Relaxed structures from a DFT study of SiCH2CHCH2 adsorbed on Si-terminated MnP-type RhSi(011) (axes b < a < c)

They can include metastable forms and reference structures, such as a clean host or a free molecule. Learned potentials proposed many of the starting structures, and made any amorphous part.

A slab (C3H5Rh48Si49), relaxed in rev-vdW-DF2 with the first 48 atoms held:
105
Lattice="13.2151 0 0 -5.5688 11.9845 0 0 0 22.5" pbc="T T F"
Si 12.645 1.027 6
Si 5.431 1.414 6
Si 7.949 4.023 6
Si 0.735 4.41 6
Si 3.253 7.019 6
Si 9.255 7.406 6
Si -1.443 10.016 6
Si 4.559 10.403 6
Rh 10.353 0.718 6.726
Rh 1.421 2.201 6.726
Rh 5.657 3.714 6.726
Rh 9.94 5.197 6.726
Rh 0.961 6.71 6.726
Rh 5.244 8.194 6.726
Rh -3.735 9.707 6.726
Rh 0.548 11.19 6.726
Rh 3.475 0.243 6.992
Rh 7.711 1.756 6.992
Rh -1.221 3.239 6.992
Rh 3.015 4.752 6.992
Rh 7.298 6.235 6.992
Rh -1.681 7.748 6.992
Rh 2.602 9.231 6.992
Rh 6.838 10.744 6.992
Si 3.701 2.543 7.718
Si 9.702 2.93 7.718
Si -0.995 5.539 7.718
Si 5.006 5.926 7.718
Si 7.524 8.535 7.718
Si 0.31 8.922 7.718
Si 2.828 11.531 7.718
Si -4.386 11.918 7.718
Si 0.161 2.173 8.795
Si 6.162 2.559 8.795
Si 8.68 5.169 8.795
Si 1.466 5.556 8.795
Si 3.984 8.165 8.795
Si -3.23 8.552 8.795
Si -0.712 11.161 8.795
Si 5.289 11.548 8.795
Rh 6.848 0.35 9.521
Rh 11.084 1.863 9.521
Rh 2.152 3.346 9.521
Rh 6.388 4.859 9.521
Rh -2.544 6.343 9.521
Rh 1.692 7.856 9.521
Rh 5.975 9.339 9.521
Rh -3.004 10.852 9.521
Rh 4.234 1.399 9.735
Rh -0.472 4.399 9.749
Rh 8.046 7.397 9.735
Rh -0.967 8.894 9.713
Rh 3.355 10.395 9.697
Rh 8.439 2.91 9.755
Rh 3.761 5.935 9.768
Rh 7.566 11.906 9.76
Si 1.053 10.096 10.386
Si 9.108 0.702 10.522
Si 1.938 1.088 10.476
Si 4.435 3.705 10.482
Si 10.448 4.08 10.497
Si -0.258 6.701 10.524
Si 5.761 7.075 10.495
Si 8.241 9.699 10.511
Si 4.794 9.504 11.49
Si -2.437 9.753 11.646
Si 5.681 0.414 11.746
Si 11.676 0.791 11.691
Si 0.903 3.499 11.686
Si 7.025 3.756 11.689
Si 9.431 6.464 11.678
Si 2.25 6.779 11.689
Rh 2.468 9.09 12.084
Rh 3.325 0.153 12.243
Rh 7.721 1.515 12.322
Rh -1.392 3.164 12.29
Rh 3.027 4.587 12.274
Rh 7.103 6.173 12.268
Rh -1.672 7.561 12.255
Rh -0.197 10.104 12.305
Rh 6.808 10.577 12.35
Rh 0.717 1.173 12.486
Rh 5.03 2.626 12.497
Rh 9.234 4.168 12.513
Rh 8.813 8.639 12.532
Rh 0.338 5.684 12.57
Rh 4.501 7.234 12.604
Rh 4.099 11.533 12.632
Si 2.719 2.339 13.006
Si 9.923 1.916 13.094
Si 5.235 4.951 13.057
Si -1.981 5.358 13.077
Si 6.519 8.354 13.143
Si -4.145 10.954 13.055
Si 0.582 8.076 13.34
Si 1.759 11.082 13.398
Si 3.995 9.375 13.865
C 0.809 8.843 15.117
C 1.7 10.123 15.179
H -0.223 9.089 15.425
C 3.161 9.768 15.546
H 1.177 8.092 15.838
H 1.296 10.809 15.942
H 3.692 10.623 15.993
H 3.217 8.917 16.245

A slab (C3H5Rh48Si49), relaxed in rev-vdW-DF2 with the first 48 atoms held:
105
Lattice="13.2151 0 0 -5.5688 11.9845 0 0 0 22.5" pbc="T T F"
Si 12.645 1.027 6
Si 5.431 1.414 6
Si 7.949 4.023 6
Si 0.735 4.41 6
Si 3.253 7.019 6
Si 9.255 7.406 6
Si -1.443 10.016 6
Si 4.559 10.403 6
Rh 10.353 0.718 6.726
Rh 1.421 2.201 6.726
Rh 5.657 3.714 6.726
Rh 9.94 5.197 6.726
Rh 0.961 6.71 6.726
Rh 5.244 8.194 6.726
Rh -3.735 9.707 6.726
Rh 0.548 11.19 6.726
Rh 3.475 0.243 6.992
Rh 7.711 1.756 6.992
Rh -1.221 3.239 6.992
Rh 3.015 4.752 6.992
Rh 7.298 6.235 6.992
Rh -1.681 7.748 6.992
Rh 2.602 9.231 6.992
Rh 6.838 10.744 6.992
Si 3.701 2.543 7.718
Si 9.702 2.93 7.718
Si -0.995 5.539 7.718
Si 5.006 5.926 7.718
Si 7.524 8.535 7.718
Si 0.31 8.922 7.718
Si 2.828 11.531 7.718
Si -4.386 11.918 7.718
Si 0.161 2.173 8.795
Si 6.162 2.559 8.795
Si 8.68 5.169 8.795
Si 1.466 5.556 8.795
Si 3.984 8.165 8.795
Si -3.23 8.552 8.795
Si -0.712 11.161 8.795
Si 5.289 11.548 8.795
Rh 6.848 0.35 9.521
Rh 11.084 1.863 9.521
Rh 2.152 3.346 9.521
Rh 6.388 4.859 9.521
Rh -2.544 6.343 9.521
Rh 1.692 7.856 9.521
Rh 5.975 9.339 9.521
Rh -3.004 10.852 9.521
Rh 8.444 2.91 9.748
Rh -0.473 4.389 9.724
Rh 3.751 5.918 9.736
Rh 8.041 7.383 9.747
Rh -0.949 8.911 9.739
Rh 3.353 10.386 9.733
Rh 7.567 11.915 9.737
Rh 4.235 1.417 9.759
Si 9.134 0.712 10.493
Si 1.931 1.085 10.485
Si 4.41 3.721 10.505
Si 10.45 4.079 10.485
Si -0.265 6.694 10.485
Si 5.752 7.074 10.518
Si 8.244 9.704 10.478
Si 1.062 10.073 10.478
Si 7 3.82 11.497
Si 5.633 0.451 11.66
Si 11.659 0.82 11.709
Si 0.928 3.467 11.665
Si 9.438 6.432 11.672
Si 2.339 6.763 11.681
Si 4.743 9.43 11.672
Si -2.38 9.78 11.667
Rh -1.399 3.183 12.231
Rh 3.318 0.173 12.275
Rh 3.047 4.552 12.308
Rh 7.161 6.147 12.31
Rh -1.693 7.551 12.264
Rh 2.442 9.145 12.256
Rh 6.823 10.576 12.265
Rh 7.668 1.608 12.389
Rh 0.705 1.178 12.498
Rh 5.067 2.619 12.526
Rh 0.318 5.628 12.505
Rh 4.562 7.134 12.542
Rh 8.836 8.633 12.487
Rh -0.154 10.148 12.495
Rh 4.116 11.623 12.471
Rh 9.168 4.109 12.588
Si 0.545 7.93 13.03
Si -4.158 10.944 13.02
Si 2.724 2.338 13.061
Si -2.008 5.313 13.073
Si 6.541 8.336 13.062
Si 1.838 11.32 13.082
Si 5.295 4.92 13.232
Si 9.975 1.932 13.315
Si 7.182 3.401 13.985
C 10.062 1.893 15.322
H 10.648 0.99 15.545
H 10.604 2.809 15.593
H 8.221 0.851 15.803
C 8.696 1.836 15.779
C 7.865 2.956 15.968
H 8.345 3.914 16.2
H 6.917 2.791 16.489

A slab (C3H5Rh48Si49), relaxed in rev-vdW-DF2 with the first 48 atoms held:
105
Lattice="13.2151 0 0 -5.5688 11.9845 0 0 0 22.5" pbc="T T F"
Si 12.645 1.027 6
Si 5.431 1.414 6
Si 7.949 4.023 6
Si 0.735 4.41 6
Si 3.253 7.019 6
Si 9.255 7.406 6
Si -1.443 10.016 6
Si 4.559 10.403 6
Rh 10.353 0.718 6.726
Rh 1.421 2.201 6.726
Rh 5.657 3.714 6.726
Rh 9.94 5.197 6.726
Rh 0.961 6.71 6.726
Rh 5.244 8.194 6.726
Rh -3.735 9.707 6.726
Rh 0.548 11.19 6.726
Rh 3.475 0.243 6.992
Rh 7.711 1.756 6.992
Rh -1.221 3.239 6.992
Rh 3.015 4.752 6.992
Rh 7.298 6.235 6.992
Rh -1.681 7.748 6.992
Rh 2.602 9.231 6.992
Rh 6.838 10.744 6.992
Si 3.701 2.543 7.718
Si 9.702 2.93 7.718
Si -0.995 5.539 7.718
Si 5.006 5.926 7.718
Si 7.524 8.535 7.718
Si 0.31 8.922 7.718
Si 2.828 11.531 7.718
Si -4.386 11.918 7.718
Si 0.161 2.173 8.795
Si 6.162 2.559 8.795
Si 8.68 5.169 8.795
Si 1.466 5.556 8.795
Si 3.984 8.165 8.795
Si -3.23 8.552 8.795
Si -0.712 11.161 8.795
Si 5.289 11.548 8.795
Rh 6.848 0.35 9.521
Rh 11.084 1.863 9.521
Rh 2.152 3.346 9.521
Rh 6.388 4.859 9.521
Rh -2.544 6.343 9.521
Rh 1.692 7.856 9.521
Rh 5.975 9.339 9.521
Rh -3.004 10.852 9.521
Rh 4.194 1.388 9.74
Rh -0.47 4.404 9.747
Rh 3.745 5.916 9.744
Rh 8.051 7.39 9.731
Rh -0.952 8.922 9.743
Rh 3.361 10.397 9.681
Rh 7.569 11.914 9.739
Rh 8.431 2.894 9.804
Si 1.073 10.081 10.401
Si 1.914 1.086 10.497
Si 4.441 3.693 10.52
Si 10.456 4.082 10.493
Si -0.252 6.712 10.545
Si 5.761 7.067 10.467
Si 8.253 9.703 10.481
Si 9.087 0.691 10.561
Si 5.646 0.547 11.457
Si 4.762 9.484 11.63
Si 11.704 0.824 11.682
Si 0.91 3.534 11.678
Si 7.014 3.704 11.748
Si 9.47 6.478 11.673
Si 2.269 6.823 11.738
Si -2.401 9.819 11.654
Rh 2.46 9.16 12.06
Rh 7.153 6.145 12.246
Rh -1.37 3.189 12.3
Rh 3.051 4.59 12.278
Rh -1.638 7.613 12.289
Rh 6.85 10.595 12.271
Rh -0.179 10.262 12.372
Rh 3.384 0.18 12.462
Rh 0.746 1.185 12.524
Rh 9.245 4.164 12.505
Rh 4.55 7.17 12.477
Rh 8.847 8.65 12.505
Rh 7.571 1.45 12.607
Rh 0.36 5.718 12.596
Rh 4.13 11.624 12.551
Rh 5.003 2.606 12.737
Si 6.544 8.337 13.008
Si 9.913 1.946 13.086
Si 2.667 2.409 13.075
Si 5.266 4.968 13.068
Si -1.962 5.385 13.081
Si -4.145 10.947 13.091
Si 0.599 8.179 13.368
Si 1.998 10.952 13.483
Si 5.439 0.394 13.847
C 0.867 8.911 15.177
C 1.332 10.404 15.235
C 0.224 11.462 15.516
H 1.63 8.275 15.657
H -0.068 8.773 15.748
H -0.726 11.008 15.844
H 2.122 10.501 15.997
H 6.116 0.205 16.276

A slab (C3H5Rh48Si49), relaxed in rev-vdW-DF2 with the first 48 atoms held:
105
Lattice="13.2151 0 0 -5.5688 11.9845 0 0 0 22.5" pbc="T T F"
Si 12.645 1.027 6
Si 5.431 1.414 6
Si 7.949 4.023 6
Si 0.735 4.41 6
Si 3.253 7.019 6
Si 9.255 7.406 6
Si -1.443 10.016 6
Si 4.559 10.403 6
Rh 10.353 0.718 6.726
Rh 1.421 2.201 6.726
Rh 5.657 3.714 6.726
Rh 9.94 5.197 6.726
Rh 0.961 6.71 6.726
Rh 5.244 8.194 6.726
Rh -3.735 9.707 6.726
Rh 0.548 11.19 6.726
Rh 3.475 0.243 6.992
Rh 7.711 1.756 6.992
Rh -1.221 3.239 6.992
Rh 3.015 4.752 6.992
Rh 7.298 6.235 6.992
Rh -1.681 7.748 6.992
Rh 2.602 9.231 6.992
Rh 6.838 10.744 6.992
Si 3.701 2.543 7.718
Si 9.702 2.93 7.718
Si -0.995 5.539 7.718
Si 5.006 5.926 7.718
Si 7.524 8.535 7.718
Si 0.31 8.922 7.718
Si 2.828 11.531 7.718
Si -4.386 11.918 7.718
Si 0.161 2.173 8.795
Si 6.162 2.559 8.795
Si 8.68 5.169 8.795
Si 1.466 5.556 8.795
Si 3.984 8.165 8.795
Si -3.23 8.552 8.795
Si -0.712 11.161 8.795
Si 5.289 11.548 8.795
Rh 6.848 0.35 9.521
Rh 11.084 1.863 9.521
Rh 2.152 3.346 9.521
Rh 6.388 4.859 9.521
Rh -2.544 6.343 9.521
Rh 1.692 7.856 9.521
Rh 5.975 9.339 9.521
Rh -3.004 10.852 9.521
Rh 4.222 1.396 9.741
Rh 8.446 2.928 9.74
Rh -0.475 4.385 9.72
Rh 3.746 5.924 9.736
Rh 8.047 7.396 9.749
Rh -0.953 8.909 9.71
Rh 3.353 10.382 9.72
Rh 7.571 11.904 9.734
Si 9.127 0.705 10.484
Si 1.926 1.081 10.487
Si 4.419 3.713 10.479
Si 10.469 4.074 10.49
Si -0.241 6.693 10.465
Si 5.749 7.073 10.495
Si 8.263 9.687 10.505
Si 1.065 10.063 10.458
Si 9.43 6.406 11.602
Si -2.409 9.802 11.622
Si 5.613 0.462 11.675
Si 11.703 0.784 11.673
Si 0.89 3.457 11.669
Si 6.986 3.777 11.658
Si 2.24 6.804 11.725
Si 4.737 9.444 11.664
Rh -1.726 7.604 12.168
Rh 2.43 9.153 12.22
Rh 3.308 0.158 12.279
Rh 7.703 1.562 12.261
Rh -1.406 3.155 12.278
Rh 2.987 4.587 12.256
Rh 7.128 6.152 12.279
Rh 6.869 10.539 12.262
Rh -0.184 10.133 12.432
Rh 0.712 1.154 12.508
Rh 4.995 2.642 12.497
Rh 9.205 4.152 12.454
Rh 0.246 5.618 12.471
Rh 4.52 7.157 12.509
Rh 4.145 11.617 12.5
Rh 8.876 8.58 12.695
Si 2.698 2.348 13.03
Si 5.221 4.947 13.047
Si 1.823 11.29 13.043
Si 9.928 1.944 13.059
Si 6.529 8.322 13.068
Si -4.144 10.931 13.096
Si 0.489 7.929 13.245
Si -2.04 5.325 13.279
Si -2.933 7.332 14.244
C 0.478 7.957 15.231
H -0.838 9.686 15.277
C -0.778 8.618 15.527
H 1.355 8.576 15.468
H 0.571 6.94 15.636
C -1.956 7.995 15.983
H -2.719 8.654 16.408
H -1.838 7.048 16.523

A slab (C3H5Rh48Si49), relaxed in rev-vdW-DF2 with the first 48 atoms held:
105
Lattice="13.2151 0 0 -5.5688 11.9845 0 0 0 22.5" pbc="T T F"
Si 12.645 1.027 6
Si 5.431 1.414 6
Si 7.949 4.023 6
Si 0.735 4.41 6
Si 3.253 7.019 6
Si 9.255 7.406 6
Si -1.443 10.016 6
Si 4.559 10.403 6
Rh 10.353 0.718 6.726
Rh 1.421 2.201 6.726
Rh 5.657 3.714 6.726
Rh 9.94 5.197 6.726
Rh 0.961 6.71 6.726
Rh 5.244 8.194 6.726
Rh -3.735 9.707 6.726
Rh 0.548 11.19 6.726
Rh 3.475 0.243 6.992
Rh 7.711 1.756 6.992
Rh -1.221 3.239 6.992
Rh 3.015 4.752 6.992
Rh 7.298 6.235 6.992
Rh -1.681 7.748 6.992
Rh 2.602 9.231 6.992
Rh 6.838 10.744 6.992
Si 3.701 2.543 7.718
Si 9.702 2.93 7.718
Si -0.995 5.539 7.718
Si 5.006 5.926 7.718
Si 7.524 8.535 7.718
Si 0.31 8.922 7.718
Si 2.828 11.531 7.718
Si -4.386 11.918 7.718
Si 0.161 2.173 8.795
Si 6.162 2.559 8.795
Si 8.68 5.169 8.795
Si 1.466 5.556 8.795
Si 3.984 8.165 8.795
Si -3.23 8.552 8.795
Si -0.712 11.161 8.795
Si 5.289 11.548 8.795
Rh 6.848 0.35 9.521
Rh 11.084 1.863 9.521
Rh 2.152 3.346 9.521
Rh 6.388 4.859 9.521
Rh -2.544 6.343 9.521
Rh 1.692 7.856 9.521
Rh 5.975 9.339 9.521
Rh -3.004 10.852 9.521
Rh -0.476 4.392 9.736
Rh 3.754 5.917 9.736
Rh -0.949 8.913 9.737
Rh 3.349 10.388 9.738
Rh 7.572 11.907 9.739
Rh 4.242 1.431 9.778
Rh 8.447 2.89 9.757
Rh 8.041 7.382 9.775
Si 9.13 0.689 10.5
Si 1.94 1.085 10.489
Si 4.423 3.719 10.52
Si 10.445 4.085 10.489
Si -0.271 6.702 10.481
Si 5.766 7.066 10.504
Si 8.249 9.703 10.487
Si 1.056 10.082 10.483
Si 7.027 3.808 11.462
Si 11.724 0.795 11.647
Si 5.657 0.501 11.676
Si 0.925 3.463 11.662
Si 9.413 6.435 11.69
Si 2.312 6.787 11.656
Si 4.756 9.479 11.666
Si -2.374 9.799 11.663
Rh 3.346 0.205 12.297
Rh -1.396 3.188 12.261
Rh 3.025 4.567 12.273
Rh -1.692 7.572 12.268
Rh 2.452 9.166 12.266
Rh 6.839 10.581 12.293
Rh 7.123 6.074 12.405
Rh 0.726 1.18 12.51
Rh 7.68 1.633 12.494
Rh 0.318 5.638 12.502
Rh 4.537 7.172 12.483
Rh 8.838 8.635 12.498
Rh -0.149 10.17 12.505
Rh 4.129 11.66 12.541
Rh 5.12 2.713 12.652
Rh 9.199 4.132 12.672
Si 0.541 7.95 13.027
Si -4.135 10.948 13.039
Si 10.023 1.932 13.089
Si 2.73 2.36 13.072
Si -1.989 5.356 13.074
Si 6.54 8.33 13.062
Si 1.836 11.317 13.102
Si 5.107 5.049 13.339
Si 7.185 3.528 13.886
C 4.755 5.169 15.536
H 4.274 6.147 15.606
H 4.102 4.305 15.678
C 6.846 3.803 15.806
C 6.115 5.061 15.793
H 6.714 5.977 15.786
H 6.263 2.933 16.14
H 7.828 3.855 16.294
